Relaxed structures from a DFT study of these cases:
- Ni on Si's site in TiSi2 (Fddd)
- Ni on Ti's site in TiSi2 (Fddd)

They can include metastable forms and reference structures, such as a clean host or a free molecule. Learned potentials proposed many of the starting structures, and made any amorphous part.

A periodic cell (NiSi128Ti63), relaxed in r2SCAN:
192
Lattice="9.5576 8.2293 8.5228 -9.5576 -8.2293 8.5228 9.5576 -8.2293 -8.5228" pbc="T T T"
Si 8.365 -8.946 -6.395
Ti 8.37 -6.175 -6.394
Si 4.777 -11.007 -4.253
Si 7.168 -9.563 -4.262
Ti 4.782 -8.227 -4.265
Si 7.169 -6.892 -4.267
Si 4.787 -5.448 -4.266
Si 9.557 -5.424 -4.261
Ti 11.941 -4.136 -4.253
Si 3.581 -13.06 -2.126
Ti 3.57 -10.282 -2.117
Si 5.973 -8.945 -2.136
Si 3.587 -7.51 -2.14
Si 8.367 -7.501 -2.132
Ti 5.979 -6.172 -2.132
Ti 10.756 -6.16 -2.137
Si 3.589 -4.827 -2.136
Si 8.366 -4.831 -2.136
Si 13.144 -4.834 -2.121
Si 5.982 -3.388 -2.137
Si 10.75 -3.376 -2.132
Si 2.39 -13.653 -0.001
Ti 4.749 -12.316 0.018
Si 2.352 -11.011 0.047
Si 0.037 -9.563 0.047
Si 4.775 -9.572 -0.008
Ti 2.384 -8.208 -0.008
Ti 7.165 -8.222 -0.004
Si 0 -6.92 -0.001
Si 4.775 -6.88 -0.005
Si 9.561 -6.892 -0.003
Si 11.948 -5.455 0.002
Si 2.391 -5.441 -0.007
Si 7.169 -5.446 -0.002
Ti 4.78 -4.111 -0.005
Ti 9.558 -4.115 0.003
Si 2.391 -2.773 -0.002
Si 7.17 -2.778 -0.008
Si 11.952 -2.782 0.001
Si 4.779 -1.334 0.001
Si 9.553 -1.332 0.001
Si 14.334 -1.336 -0.008
Ti 2.39 -0.003 -0.002
Ti 7.165 0.002 0.004
Ti 11.947 0.001 0.003
Ti 16.724 -0.004 -0.005
Si 1.195 -13.139 2.131
Si -1.224 -11.664 2.1
Ni 1.195 -10.287 2.131
Ti 5.952 -10.287 2.131
Si 3.613 -8.91 2.1
Si 8.356 -8.947 2.127
Si 5.968 -7.505 2.129
Si 1.195 -7.434 2.131
Ti -1.187 -6.169 2.133
Ti 3.577 -6.169 2.129
Ti 8.36 -6.173 2.129
Si 1.195 -4.835 2.131
Si 5.971 -4.84 2.127
Si 10.752 -4.833 2.131
Si -1.193 -3.397 2.134
Si 3.582 -3.397 2.127
Si 8.362 -3.393 2.13
Si 13.142 -3.393 2.131
Ti 1.195 -2.057 2.131
Ti 5.977 -2.057 2.131
Ti 10.752 -2.057 2.131
Ti 15.528 -2.057 2.131
Si 3.582 -0.717 2.134
Si 8.362 -0.722 2.131
Si 13.142 -0.722 2.13
Si 1.195 0.72 2.131
Si 5.971 0.725 2.135
Si 10.752 0.718 2.131
Si 15.533 0.725 2.127
Ti 3.577 2.055 2.133
Ti 8.36 2.058 2.133
Si 3.613 -11.664 2.161
Si -1.224 -8.91 2.161
Ti -2.359 -12.316 4.243
Si 0.037 -11.011 4.214
Si 2.352 -9.563 4.214
Ti 4.749 -8.257 4.243
Si 4.775 -11.002 4.27
Si -2.386 -9.572 4.27
Si 7.169 -9.57 4.254
Ti -4.776 -8.222 4.266
Ti 0.006 -8.208 4.27
Si -2.385 -6.88 4.266
Si 2.39 -6.92 4.262
Si 7.16 -6.896 4.257
Si 4.778 -5.452 4.256
Si 9.557 -5.455 4.26
Si -4.78 -5.446 4.263
Si -0.002 -5.441 4.268
Ti -2.391 -4.111 4.267
Ti 2.39 -4.112 4.263
Ti 7.165 -4.117 4.257
Ti 11.947 -4.115 4.259
Si -0.001 -2.773 4.263
Si 4.779 -2.781 4.261
Si 9.553 -2.782 4.26
Si 2.391 -1.342 4.263
Si 7.17 -1.336 4.27
Si 11.952 -1.332 4.26
Ti -0.001 -0.003 4.263
Ti 4.78 -0.004 4.267
Ti 9.558 0.001 4.259
Si 2.391 1.327 4.268
Si 7.169 1.331 4.263
Si 11.948 1.34 4.26
Si 4.775 2.765 4.266
Si 9.561 2.777 4.265
Ti 7.165 4.108 4.266
Ti -5.971 -10.283 6.39
Ti -1.18 -10.282 6.379
Ti 3.57 -10.291 6.379
Si 1.197 -8.968 6.391
Si 5.965 -8.956 6.386
Si -3.584 -8.945 6.398
Si -5.978 -7.501 6.393
Si -1.197 -7.51 6.402
Si 3.581 -7.513 6.387
Si 8.358 -7.517 6.387
Ti -3.589 -6.172 6.394
Ti 1.191 -6.184 6.385
Ti 5.968 -6.172 6.39
Ti 10.749 -6.16 6.399
Si -1.199 -4.827 6.397
Si 3.58 -4.843 6.391
Si 8.36 -4.834 6.383
Si -3.593 -3.388 6.399
Si 1.195 -3.396 6.395
Si 5.974 -3.399 6.386
Si 10.754 -3.376 6.393
Ti -1.197 -2.054 6.395
Ti 3.587 -2.061 6.395
Ti 8.377 -2.062 6.406
Si 1.194 -0.719 6.395
Si 5.982 -0.726 6.399
Si 10.75 -0.739 6.393
Si 3.589 0.713 6.397
Si 8.366 0.716 6.397
Ti 10.756 2.046 6.399
Ti 5.979 2.057 6.394
Si 8.367 3.387 6.393
Si 5.973 4.83 6.398
Si 10.752 4.834 6.389
Ti 8.36 6.169 6.39
Si -4.78 -6.892 8.528
Si -0.001 -6.889 8.525
Si 4.778 -6.898 8.521
Si 9.556 -6.903 8.516
Si 2.386 -5.452 8.52
Si 7.172 -5.464 8.518
Si -2.397 -5.448 8.527
Ti -0.004 -4.112 8.526
Ti 4.782 -4.122 8.519
Ti 9.563 -4.136 8.515
Si -2.388 -2.774 8.53
Si 2.391 -2.78 8.525
Si 7.172 -2.772 8.514
Si -0.001 -1.335 8.525
Si 4.778 -1.341 8.53
Ti 2.393 -0.002 8.526
Ti 7.198 -0.027 8.541
Si 4.787 1.333 8.527
Si 7.169 2.777 8.528
Ti 4.782 4.112 8.527
Ti 9.557 4.117 8.521
Si 7.168 5.449 8.523
Si 9.556 6.888 8.521
Ti 3.586 -6.171 10.651
Si -3.59 -4.839 10.655
Si 1.195 -4.834 10.654
Si 5.979 -4.839 10.652
Si -1.201 -3.397 10.657
Si 3.591 -3.397 10.65
Ti 1.195 -2.057 10.654
Ti 5.994 -2.057 10.654
Si 3.591 -0.717 10.657
Si 1.195 0.719 10.654
Si 5.979 0.725 10.655
Ti 3.586 2.057 10.656
Si 5.976 3.389 10.658
Ti 2.393 -4.112 12.781
Si -0.001 -2.78 12.782
Si 4.778 -2.774 12.777
Si 2.391 -1.335 12.782
Ti -0.004 -0.002 12.781
Si 2.386 1.337 12.787
Si 1.195 -0.719 14.912

A periodic cell (NiSi127Ti64), relaxed in r2SCAN:
192
Lattice="9.5576 8.2293 8.5228 -9.5576 -8.2293 8.5228 9.5576 -8.2293 -8.5228" pbc="T T T"
Si 8.491 -8.859 -6.428
Ti 8.344 -6.166 -6.384
Si 4.783 -11.002 -4.266
Si 7.188 -9.558 -4.283
Ti 4.779 -8.23 -4.262
Si 7.167 -6.904 -4.253
Si 4.775 -5.454 -4.259
Si 9.569 -5.479 -4.257
Ti 7.163 -4.118 -4.26
Ti 9.546 -8.231 -4.212
Si 3.582 -13.061 -2.131
Ti 3.584 -10.289 -2.132
Si 5.978 -8.955 -2.134
Si 3.584 -7.51 -2.129
Si 8.354 -7.501 -2.108
Ti 5.971 -6.171 -2.128
Ti 10.752 -6.175 -2.119
Si 3.584 -4.831 -2.128
Si 8.365 -4.832 -2.131
Si 13.137 -4.838 -2.136
Si 5.974 -3.393 -2.125
Si 10.751 -3.401 -2.132
Ti 8.363 -2.059 -2.13
Si 2.378 -13.708 -0.004
Ti 0.005 -12.346 0.01
Si 2.388 -11.01 0
Si 0.003 -9.567 0.004
Si 4.777 -9.568 -0.001
Ti 2.389 -8.231 0.001
Ti 7.164 -8.23 0.008
Si 0.001 -6.895 -0.002
Si 4.778 -6.896 0.003
Si 9.555 -6.89 0.008
Si 2.391 -5.455 0.001
Si 11.947 -5.451 0.003
Si 7.167 -5.45 0.003
Ti 0.002 -4.119 0.002
Ti 4.777 -4.111 0.005
Ti 9.555 -4.114 0.002
Si 2.392 -2.774 0
Si 7.164 -2.772 0.005
Si 11.945 -2.778 -0.002
Si 0.018 -1.334 -0.007
Si 4.759 -1.329 0.022
Si 9.557 -1.337 0
Si 14.333 -1.34 -0.004
Ti 7.168 -0.001 0
Ti 11.945 -0.001 -0.001
Ti 16.724 -0.007 0.001
Si 0.072 -15.139 0.057
Si 1.195 -13.248 2.131
Si -1.184 -11.636 2.139
Si 3.573 -11.636 2.123
Ti 1.195 -10.296 2.131
Ti 5.973 -10.288 2.129
Si -1.193 -8.952 2.13
Si 3.583 -8.952 2.131
Si 8.363 -8.949 2.132
Si 1.195 -7.506 2.131
Si 5.973 -7.507 2.137
Ti -1.194 -6.175 2.128
Ti 3.584 -6.175 2.133
Ti 8.36 -6.171 2.134
Si 1.195 -4.845 2.131
Si 5.972 -4.834 2.133
Si 10.752 -4.833 2.131
Si -1.194 -3.383 2.13
Si 3.584 -3.383 2.131
Si 8.362 -3.395 2.133
Si 13.143 -3.395 2.129
Ti 1.195 -2.082 2.131
Ti 5.97 -2.051 2.137
Ti 10.752 -2.055 2.131
Ti 15.535 -2.051 2.124
Si 8.362 -0.72 2.133
Si 13.143 -0.72 2.129
Ni 1.195 0.74 2.131
Si 5.968 0.714 2.127
Si 10.752 0.72 2.131
Si 15.536 0.714 2.134
Ti 8.363 2.056 2.13
Ti 13.141 2.056 2.131
Si 3.456 -0.63 2.166
Si 2.317 1.319 4.204
Ti 2.385 -12.346 4.251
Si -4.78 -11.009 4.262
Si 0.001 -11.01 4.262
Si 4.777 -11.008 4.255
Si -2.387 -9.568 4.262
Si 2.387 -9.567 4.258
Si 7.166 -9.564 4.261
Ti 0.001 -8.231 4.26
Ti 4.777 -8.229 4.263
Ti 9.553 -8.227 4.257
Si -2.388 -6.896 4.258
Si 2.389 -6.895 4.263
Si 7.173 -6.895 4.271
Si -0.002 -5.455 4.26
Si 9.557 -5.451 4.258
Si 4.778 -5.446 4.262
Ti -2.388 -4.111 4.257
Ti 2.388 -4.119 4.259
Ti 7.167 -4.114 4.264
Ti 11.95 -4.114 4.259
Si -0.002 -2.774 4.261
Si 4.775 -2.774 4.261
Si 9.559 -2.778 4.263
Si 2.371 -1.334 4.268
Si 7.171 -1.34 4.265
Si 11.948 -1.337 4.262
Ti 4.781 -0.007 4.261
Ti 9.559 -0.001 4.262
Si 7.168 1.34 4.259
Si 11.947 1.337 4.262
Si 4.772 2.768 4.261
Si 9.558 2.777 4.262
Ti 7.168 4.115 4.262
Ti 11.946 4.116 4.263
Ti -5.975 -10.28 6.393
Ti 3.583 -10.288 6.387
Si -3.589 -8.955 6.395
Si 1.195 -8.951 6.391
Si 5.974 -8.948 6.39
Si -5.964 -7.501 6.369
Si -1.195 -7.51 6.39
Si 3.585 -7.51 6.394
Si 8.381 -7.494 6.412
Ti -3.581 -6.171 6.389
Ti 1.194 -6.172 6.392
Ti 5.973 -6.17 6.394
Ti 10.753 -6.175 6.381
Si -1.194 -4.831 6.389
Si 3.583 -4.835 6.392
Si 8.368 -4.838 6.397
Si -3.585 -3.393 6.387
Si 1.196 -3.396 6.39
Si 5.974 -3.394 6.393
Si 10.754 -3.401 6.394
Ti -1.193 -2.051 6.391
Ti 3.584 -2.056 6.393
Ti 8.364 -2.059 6.398
Si 1.201 -0.715 6.413
Si 5.973 -0.718 6.395
Si 10.752 -0.722 6.393
Si 3.566 0.735 6.372
Si 8.362 0.72 6.39
Ti 5.974 2.059 6.39
Ti 10.753 2.057 6.392
Si 8.364 3.394 6.392
Si 5.973 4.835 6.391
Si 10.751 4.833 6.394
Ti -7.157 -8.231 8.474
Si -4.778 -6.904 8.514
Si 0 -6.892 8.522
Si 4.779 -6.89 8.526
Si -2.386 -5.454 8.521
Si 2.389 -5.453 8.523
Si 7.175 -5.461 8.524
Ti -4.774 -4.118 8.521
Ti 0.001 -4.113 8.521
Ti 4.779 -4.114 8.522
Si -2.388 -2.78 8.522
Si 2.39 -2.775 8.524
Si 7.17 -2.779 8.529
Si -0.001 -1.337 8.528
Si 4.781 -1.335 8.523
Ti 2.394 0.003 8.527
Ti 7.17 0.001 8.522
Si 4.774 1.334 8.514
Si 7.169 2.783 8.522
Ti 4.78 4.115 8.52
Si 7.172 5.456 8.523
Ti -5.955 -6.166 10.645
Si 5.974 0.723 10.647
Si -3.574 -4.828 10.652
Si 1.195 -4.834 10.654
Si 5.963 -4.828 10.655
Si -1.194 -3.395 10.653
Si 3.583 -3.395 10.654
Ti 1.195 -2.057 10.654
Ti 5.974 -2.058 10.655
Si 3.584 -0.719 10.652
Si 1.195 0.718 10.654
Ti 3.587 2.058 10.651
Si 5.975 3.396 10.651
Si -0.001 -2.775 12.783
Si 2.39 -1.337 12.779
Ti 4.783 -0.001 12.776
Si 2.392 1.339 12.776
Si 4.78 2.779 12.781
Ti -1.195 -2.056 14.914
Si 1.189 -0.715 14.894
